Relaxed crystal structures

Ca4Al6O12(SO4) (I-43m), relaxed in r2SCAN:
{"group": "I-43m", "cell": {"a": 9.083}, "sites": [["Ca", "8c", 0.1873, 0.1873, 0.1873], ["Al", "12d", 0.25, 0.5, 0], ["S", "2a", 0, 0, 0], ["O", "8c", 0.4058, 0.4058, 0.4058], ["O", "24g", 0.1463, 0.1463, 0.4289]]}

Na5Ca2Al(PO4)4 (Cc), relaxed in r2SCAN:
{"group": "Cc", "cell": {"a": 11.008, "b": 13.909, "c": 10.47, "beta": 119.09}, "sites": [["Na", "4a", 0, 0.0066, 0], ["Na", "4a", 0.0186, 0.4842, 0.512], ["Na", "4a", 0.2149, 0.1781, 0.8572], ["Na", "4a", 0.3307, 0.3694, 0.6885], ["Na", "4a", 0.3339, 0.1284, 0.6459], ["Ca", "4a", 0.3322, 0.3903, 0.1585], ["Ca", "4a", 0.3708, 0.1071, 0.2051], ["Al", "4a", 0.112, 0.2405, 0.2961], ["P", "4a", 0.0201, 0.2442, 0.5265], ["P", "4a", 0.0575, 0.2521, 0.999], ["P", "4a", 0.1799, 0.0294, 0.3479], ["P", "4a", 0.1792, 0.4557, 0.3389], ["O", "4a", 0.024, 0.0204, 0.244], ["O", "4a", 0.0234, 0.4761, 0.2424], ["O", "4a", 0.0303, 0.357, 0.9499], ["O", "4a", 0.1766, 0.2423, 0.6303], ["O", "4a", 0.2062, 0.3455, 0.3287], ["O", "4a", 0.2166, 0.236, 0.0893], ["O", "4a", 0.22, 0.1402, 0.3675], ["O", "4a", 0.2199, 0.0109, 0.9993], ["O", "4a", 0.2281, 0.4789, 0.4985], ["O", "4a", 0.2699, 0.0165, 0.7896], ["O", "4a", 0.2674, 0.4951, 0.7821], ["O", "4a", 0.4491, 0.3476, 0.0353], ["O", "4a", 0.4516, 0.166, 0.0485], ["O", "4a", 0.4935, 0.25, 0.8624], ["O", "4a", 0.4966, 0.3172, 0.3704], ["O", "4a", 0.4973, 0.2693, 0.6059]]}

Ca2Mg5Si8O22F2 (C2/m), relaxed in r2SCAN:
{"group": "C2/m", "cell": {"a": 9.82, "b": 17.998, "c": 5.268, "beta": 104.65}, "sites": [["Ca", "4g", 0, 0.2779, 0], ["Mg", "2c", 0, 0, 0.5], ["Mg", "4g", 0, 0.0883, 0], ["Mg", "4h", 0, 0.1762, 0.5], ["Si", "8j", 0.2111, 0.3289, 0.6957], ["Si", "8j", 0.218, 0.4163, 0.2029], ["O", "4i", 0.3405, 0, 0.7926], ["O", "8j", 0.1124, 0.0848, 0.718], ["O", "8j", 0.1185, 0.1698, 0.2244], ["O", "8j", 0.1354, 0.2512, 0.7081], ["O", "8j", 0.1527, 0.3647, 0.3989], ["O", "8j", 0.1551, 0.3807, 0.9117], ["F", "4i", 0.1017, 0, 0.2121]]}
